Relaxed structures: Zn4ZrSb2As2

In Zn4ZrSb2As2, one Zr atom in 4 was replaced by Hf or Bi. All runs used one cell of 36 atoms, in which the atoms and the lattice relaxed.

Hf substituting for Zr in Zn4ZrSb2As2 (P4/mmm), 1 in 4, relaxed in PBEsol:
{"group": "I4/mmm", "cell": {"a": 7.866, "c": 25.299}, "sites": [["As", "8f", 0.25, 0.25, 0.25], ["As", "8h", 0.2485, 0.2485, 0.5], ["Hf", "2b", 0, 0, 0.5], ["Sb", "4e", 0, 0, 0.1139], ["Sb", "4e", 0, 0, 0.3865], ["Sb", "8g", 0, 0.5, 0.1139], ["Zn", "16n", 0, 0.2498, 0.3177], ["Zn", "16n", 0, 0.2501, 0.1825], ["Zr", "2a", 0, 0, 0], ["Zr", "4c", 0, 0.5, 0]]}

Bi substituting for Zr in Zn4ZrSb2As2 (P4/mmm), 1 in 4, relaxed in PBEsol:
36
Lattice="-0.0004 -8.0594 0 7.9723 0.0004 0 -3.9864 -4.0299 12.4918" pbc="T T T"
As 4.062 -0.056 0.104
As 7.876 -0.056 0.103
Zn 5.969 -4.366 1.391
Zn 1.982 -3.847 1.648
Zn 1.982 -7.881 1.685
Zn -0.006 -6.069 1.67
Zn 3.97 -6.069 1.67
Zn -0.062 -2.147 1.726
Zn 4.031 -2.149 1.728
Zn 5.969 -8.482 1.974
Sb 5.968 -6.31 3.362
Sb 1.982 -5.793 3.356
Sb 5.972 -2.692 3.445
Sb 1.985 -1.784 3.363
Zr 1.982 -9.965 6.255
Bi 5.969 -9.374 6.255
As 0.149 -7.648 6.255
As 3.814 -7.647 6.255
Zr 5.967 -5.788 6.255
Zr 1.982 -5.682 6.255
As 0.025 -3.81 6.255
As 3.939 -3.81 6.255
Sb -2.001 -10.752 9.064
Sb 1.984 -9.843 9.146
Sb -2.004 -6.311 9.147
Sb 1.982 -5.793 9.153
Zn -2.003 -8.482 10.535
Zn -0.063 -10.207 10.783
Zn 4.031 -10.208 10.781
Zn 1.982 -7.881 10.824
Zn -0.006 -6.069 10.839
Zn 3.97 -6.069 10.839
Zn 1.982 -3.847 10.861
Zn -2.004 -4.366 11.118
As -3.911 -8.116 12.405
As -0.097 -8.115 12.406
